Relaxed surfaces of SiSc15Ru8Pt7Ir (Cm)

Miller indices refer to the conventional cell with roughly a = 12.7 Å, b = 9.0 Å, c = 9.0 Å, beta = 90.0°. A slab's termination, or an adsorbate's site, needn't be the most stable one. Unless it was free, the lattice is the bulk crystal's, which may come from another functional.

A (001) slab (2 Ir, 14 Pt, 16 Ru, 30 Sc and 2 Si atoms), relaxed in PBEsol with the first 32 atoms held:
64
Lattice="7.7974 0 0 -2.6104 7.3475 0 0 0 30.712" pbc="T T F"
Pt 2.597 0.915 11.949
Sc 5.215 1.823 11.946
Sc 2.587 3.678 11.928
Pt 5.195 4.594 11.949
Sc 0.005 5.501 11.928
Sc -2.604 7.343 11.946
Ru -0.002 2.752 11.955
Ru 2.593 6.428 11.955
Sc 3.895 0.001 14.204
Sc 1.287 1.824 14.218
Ru 3.89 2.758 14.202
Sc 6.49 3.676 14.204
Pt 1.288 4.595 14.204
Sc 3.899 5.525 14.218
Pt 6.526 0.898 14.253
Ru -1.349 6.457 14.271
Si 7.788 0.007 16.448
Pt 2.534 0.9 16.445
Sc 5.187 1.843 16.446
Ru -0.011 2.674 16.441
Pt 5.187 4.658 16.445
Ru 2.663 6.462 16.441
Sc 2.574 3.688 16.466
Sc -0.025 5.522 16.462
Pt 6.525 0.898 18.632
Ru -1.356 6.462 18.615
Sc 1.286 1.846 18.676
Ru 3.895 2.755 18.689
Sc -1.288 3.683 18.685
Ir 1.286 4.597 18.685
Sc 3.878 5.517 18.676
Sc 1.285 7.328 18.685
Sc 5.288 1.771 7.339
Sc 2.562 3.696 7.367
Sc -0.065 5.55 7.356
Pt 2.478 0.927 7.554
Ru 0.067 2.605 7.592
Pt 5.143 4.702 7.554
Ru 2.754 6.413 7.592
Si 7.795 0.002 7.659
Ru 3.922 2.736 9.626
Sc -1.291 3.685 9.636
Ir 1.262 4.614 9.637
Sc 1.282 7.33 9.636
Pt 6.503 0.913 9.703
Sc 1.294 1.869 9.693
Sc 3.859 5.502 9.693
Ru -1.333 6.446 9.667
Pt 2.6 0.916 20.945
Sc 5.205 1.83 20.945
Sc 2.588 3.678 20.942
Pt 5.195 4.59 20.945
Sc 0.002 5.503 20.948
Ru 0 2.752 20.956
Ru 2.594 6.427 20.956
Sc -2.603 7.342 20.952
Ru 3.902 2.75 23.034
Ru -1.31 6.43 23.037
Pt 6.503 0.914 23.078
Pt 1.292 4.592 23.085
Sc 3.89 0.005 23.274
Sc 1.316 1.835 23.278
Sc 6.485 3.681 23.274
Sc 3.899 5.493 23.278

A (001) slab (2 Ir, 14 Pt, 16 Ru, 30 Sc and 2 Si atoms), relaxed in PBEsol with the first 32 atoms held:
64
Lattice="7.7974 0 0 -2.6104 7.3475 0 0 0 30.7331" pbc="T T F"
Sc 3.896 0.001 12.031
Sc 1.287 1.823 12.044
Ru 3.891 2.758 12.028
Sc -1.307 3.676 12.031
Pt 1.289 4.595 12.031
Sc 3.9 5.524 12.044
Pt 6.526 0.897 12.079
Ru -1.348 6.457 12.097
Si 7.789 0.006 14.275
Pt 2.535 0.9 14.272
Sc 5.188 1.842 14.273
Ru -0.01 2.674 14.268
Sc 2.575 3.687 14.292
Pt 5.188 4.658 14.272
Sc -0.024 5.521 14.288
Ru 2.664 6.462 14.268
Ru -1.356 6.462 16.441
Pt 6.526 0.898 16.458
Sc 1.287 1.846 16.502
Ru 3.896 2.754 16.515
Sc -1.287 3.683 16.512
Ir 1.287 4.596 16.511
Sc 3.878 5.517 16.502
Sc 1.286 7.327 16.512
Sc 2.587 3.678 18.746
Sc 0.005 5.501 18.746
Pt 2.597 0.915 18.767
Sc 5.215 1.823 18.763
Ru -0.002 2.752 18.772
Pt 5.195 4.594 18.767
Ru 2.593 6.428 18.772
Sc -2.604 7.343 18.763
Sc 1.323 1.872 7.438
Sc -1.279 3.697 7.443
Sc 3.866 5.474 7.438
Sc 1.275 7.315 7.443
Pt 6.504 0.913 7.62
Ru 3.912 2.743 7.675
Ir 1.293 4.592 7.662
Ru -1.318 6.435 7.67
Sc 2.592 3.675 9.747
Sc 0.001 5.504 9.74
Sc -2.605 7.344 9.745
Pt 2.601 0.914 9.771
Sc 5.21 1.827 9.753
Ru 0.003 2.752 9.775
Pt 5.196 4.59 9.771
Ru 2.595 6.424 9.775
Pt 6.507 0.911 21.007
Sc 1.296 1.851 21.028
Sc 3.877 5.506 21.028
Sc 3.895 0.007 21.084
Ru 3.915 2.741 21.096
Sc 6.484 3.675 21.084
Pt 1.256 4.618 21.095
Ru -1.329 6.443 21.059
Si 7.784 0.01 23.072
Ru 0.063 2.601 23.121
Ru 2.757 6.417 23.121
Pt 2.485 0.934 23.175
Pt 5.139 4.693 23.175
Sc 5.3 1.763 23.399
Sc 2.574 3.688 23.393
Sc -0.104 5.578 23.397

A (110) slab (2 Ir, 14 Pt, 16 Ru, 30 Sc and 2 Si atoms), relaxed in PBEsol with the first 28 atoms held:
64
Lattice="7.7974 0 0 0.0008 8.9911 0 0 0 29.612" pbc="T T F"
Sc 0.001 0.021 12.025
Sc 3.863 2.24 12.029
Sc 7.786 4.475 12.034
Sc 3.883 6.75 12.036
Ru 6.477 2.244 12.958
Ru 2.577 4.501 12.96
Ru 6.483 6.748 12.954
Ru 2.587 8.987 13.038
Sc 5.186 0.001 13.869
Sc 1.289 2.231 13.866
Sc 5.158 4.492 13.889
Sc 1.289 6.764 13.888
Pt 0.041 0 14.812
Pt 3.847 2.187 14.814
Pt 7.776 4.495 14.797
Pt 3.847 6.799 14.815
Si 2.584 0.003 15.706
Sc 6.477 2.24 15.732
Sc 2.57 4.492 15.716
Sc 6.478 6.75 15.711
Ru 1.321 2.17 16.598
Ru 5.169 4.501 16.632
Ru 1.314 6.817 16.603
Ru 5.099 8.987 16.598
Sc 7.787 0.017 17.538
Sc 3.884 2.23 17.543
Sc 3.864 6.763 17.535
Sc 7.758 4.474 17.558
Pt 6.284 1.835 7.824
Pt 2.641 4.587 7.806
Sc 1.261 2.233 8.32
Sc 5.28 4.433 8.273
Sc 1.252 6.825 8.314
Si 5.109 8.917 8.661
Ru 3.907 2.17 9.284
Ru 7.782 4.503 9.285
Ru 3.935 6.863 9.277
Ru 7.735 8.975 9.333
Sc 2.604 0.024 10.072
Sc 6.463 6.765 10.058
Sc 6.508 2.253 10.265
Sc 2.569 4.471 10.26
Ir 1.306 2.228 11.101
Pt 5.19 4.511 11.088
Pt 1.265 6.762 11.087
Pt 5.16 8.982 11.162
Pt 2.553 0.003 18.396
Ir 6.5 2.249 18.463
Pt 2.601 4.482 18.468
Pt 6.447 6.741 18.469
Sc 5.18 0.022 19.312
Sc 1.266 6.74 19.316
Sc 1.271 2.245 19.444
Sc 5.197 4.47 19.444
Ru 3.884 2.258 20.245
Ru 7.792 4.478 20.245
Ru 7.767 0.013 20.28
Ru 3.861 6.706 20.275
Sc 6.551 2.329 21.224
Sc 2.497 0.009 21.262
Sc 2.689 4.408 21.261
Sc 6.367 6.696 21.296
Pt 5.15 0.09 21.787
Pt 1.217 6.614 21.79
